Relaxed structures: P63/mmc Ru(10-10) on P63/mmc SrAgP(10-12)

4 cells of Ru(10-10) on 1 of SrAgP(10-12), with [0001] along [1-210]; the film is strained by +4.0% and +3.0% in the plane and −2.0% along its normal. The learned potential PET-MAD placed the film on the substrate, for up to three pairs of terminations. DFT then relaxed up to 6 Å on each side of the interface, with the rest of the substrate held and the rest of the film rigid, and the same atoms of each slab alone.

The interface (16 Ag, 16 P, 40 Ru and 16 Sr atoms), relaxed in r2SCAN+rVV10:
88
Lattice="4.394 0 0 0 11.2251 0 0 0 44.8" pbc="T T F"
Ag 2.199 1.333 6.501
P 0.003 6.691 6.524
Sr 2.199 4.588 6.671
Sr 4.393 9.913 6.915
P 0.003 1.975 7.15
Ag 2.2 7.655 7.154
Ag 0.002 3.762 9.019
P 2.199 9.411 9.102
Sr 2.196 1.386 9.636
Sr 0 6.971 9.572
P 2.198 4.546 10.049
Ag 0.003 10.215 10.079
P 0 0.702 11.906
Ag 2.197 6.314 11.906
Sr 0 3.938 12.372
Sr 2.197 9.55 12.372
Ag 2.197 1.562 12.838
P 0 7.174 12.838
P 2.197 3.282 14.703
Ag 0 8.894 14.703
Sr 0 0.905 15.169
Sr 2.197 6.518 15.169
Ag 0 4.142 15.635
P 2.197 9.754 15.635
Ag 2.197 0.249 17.5
P 0 5.861 17.5
Sr 2.197 3.485 17.966
Sr 0 9.098 17.966
P 0 1.109 18.432
Ag 2.197 6.721 18.432
Ag 0 2.829 20.297
P 2.197 8.441 20.297
Sr 2.197 0.453 20.763
Sr 0 6.065 20.763
P 2.197 3.689 21.23
Ag 0 9.302 21.23
Ag 2.196 5.47 22.965
P 4.392 11.089 23.09
Sr 4.392 3.058 23.553
Sr 2.196 8.669 23.631
P 4.392 6.345 23.946
Ag 2.194 0.692 24.085
Sr 2.194 5.601 25.996
P 2.192 2.364 26.114
Sr 4.389 11.193 26.374
P 2.193 8.944 26.69
Ag 4.389 7.736 26.755
Ag 4.389 3.351 26.853
Ru 2.19 1.74 28.548
Ru 2.189 7.43 28.577
Ru 2.191 4.45 28.676
Ru 2.188 10.142 28.682
Ru 4.388 5.966 29.288
Ru 4.387 0.344 29.391
Ru 4.387 3.082 29.437
Ru 4.387 8.765 29.354
Ru 2.19 3.092 30.849
Ru 2.191 5.943 30.807
Ru 2.189 8.732 30.834
Ru 2.19 0.358 30.869
Ru 4.387 4.56 31.548
Ru 4.387 7.316 31.541
Ru 4.387 1.708 31.604
Ru 4.388 10.148 31.571
Ru 2.19 4.536 33.136
Ru 2.19 7.335 33.141
Ru 2.191 10.137 33.146
Ru 2.19 1.735 33.163
Ru 4.387 0.324 33.859
Ru 4.387 3.13 33.859
Ru 4.387 5.936 33.859
Ru 4.387 8.742 33.859
Ru 2.189 0.322 35.446
Ru 2.189 3.128 35.446
Ru 2.189 5.934 35.446
Ru 2.189 8.741 35.446
Ru 4.392 1.724 36.184
Ru 4.392 4.531 36.184
Ru 4.392 7.337 36.184
Ru 4.392 10.143 36.184
Ru 2.193 1.724 37.696
Ru 2.193 4.53 37.696
Ru 2.193 7.337 37.696
Ru 2.193 10.143 37.696
Ru 4.382 0.321 38.301
Ru 4.382 3.127 38.301
Ru 4.382 5.934 38.301
Ru 4.382 8.74 38.301

The slab of P63/mmc SrAgP(10-12) alone (16 Ag, 16 P and 16 Sr atoms), relaxed in r2SCAN+rVV10:
48
Lattice="4.394 0 0 0 11.2251 0 0 0 33.6" pbc="T T F"
Ag 2.199 1.333 6.734
P 0.003 6.691 6.757
Sr 2.199 4.588 6.904
Sr 4.393 9.913 7.148
P 0.003 1.975 7.383
Ag 2.2 7.655 7.387
Ag 0.002 3.762 9.252
P 2.199 9.411 9.335
Sr 0 6.971 9.805
Sr 2.196 1.386 9.87
P 2.198 4.546 10.282
Ag 0.003 10.215 10.312
P 0 0.702 12.139
Ag 2.197 6.314 12.139
Sr 0 3.938 12.605
Sr 2.197 9.55 12.605
Ag 2.197 1.562 13.071
P 0 7.174 13.071
P 2.197 3.282 14.936
Ag 0 8.894 14.936
Sr 0 0.905 15.402
Sr 2.197 6.518 15.402
Ag 0 4.142 15.868
P 2.197 9.754 15.868
Ag 2.197 0.249 17.733
P 0 5.861 17.733
Sr 2.197 3.485 18.199
Sr 0 9.098 18.199
P 0 1.109 18.665
Ag 2.197 6.721 18.665
Ag 0 2.829 20.53
P 2.197 8.441 20.53
Sr 2.197 0.453 20.996
Sr 0 6.065 20.996
P 2.197 3.689 21.462
Ag 0 9.302 21.462
Ag 2.197 5.383 23.304
P 0 11.083 23.331
Sr 0 2.994 23.747
Sr 2.197 8.637 23.793
P 0 6.184 24.271
Ag 2.197 0.606 24.377
P 2.198 2.468 26.2
Ag 4.393 7.933 26.167
Sr 2.197 5.675 26.444
Sr 0 10.968 26.736
P 2.196 8.903 26.841
Ag 0.001 2.946 26.947

The strained slab of P63/mmc Ru(10-10) alone (40 Ru atoms), relaxed in r2SCAN+rVV10:
40
Lattice="4.394 0 0 0 11.2251 0 0 0 23.04" pbc="T T F"
Ru 2.186 1.754 6.719
Ru 2.186 4.56 6.719
Ru 2.186 7.366 6.719
Ru 2.186 10.173 6.719
Ru 4.385 0.351 7.34
Ru 4.385 3.157 7.34
Ru 4.385 5.963 7.34
Ru 4.385 8.77 7.34
Ru 2.188 0.351 8.86
Ru 2.188 3.157 8.86
Ru 2.188 5.963 8.86
Ru 2.188 8.77 8.86
Ru 4.384 1.754 9.574
Ru 4.384 4.56 9.574
Ru 4.384 7.366 9.574
Ru 4.384 10.173 9.574
Ru 2.187 1.754 11.167
Ru 2.187 4.56 11.167
Ru 2.187 7.367 11.167
Ru 2.187 10.173 11.167
Ru 4.383 0.351 11.869
Ru 4.383 3.158 11.869
Ru 4.383 5.964 11.869
Ru 4.383 8.77 11.869
Ru 2.186 0.35 13.456
Ru 2.186 3.156 13.456
Ru 2.186 5.962 13.456
Ru 2.186 8.769 13.456
Ru 4.389 1.752 14.194
Ru 4.389 4.559 14.194
Ru 4.389 7.365 14.194
Ru 4.389 10.171 14.194
Ru 2.19 1.752 15.706
Ru 2.19 4.558 15.706
Ru 2.19 7.365 15.706
Ru 2.19 10.171 15.706
Ru 4.379 0.349 16.311
Ru 4.379 3.155 16.311
Ru 4.379 5.961 16.311
Ru 4.379 8.768 16.311
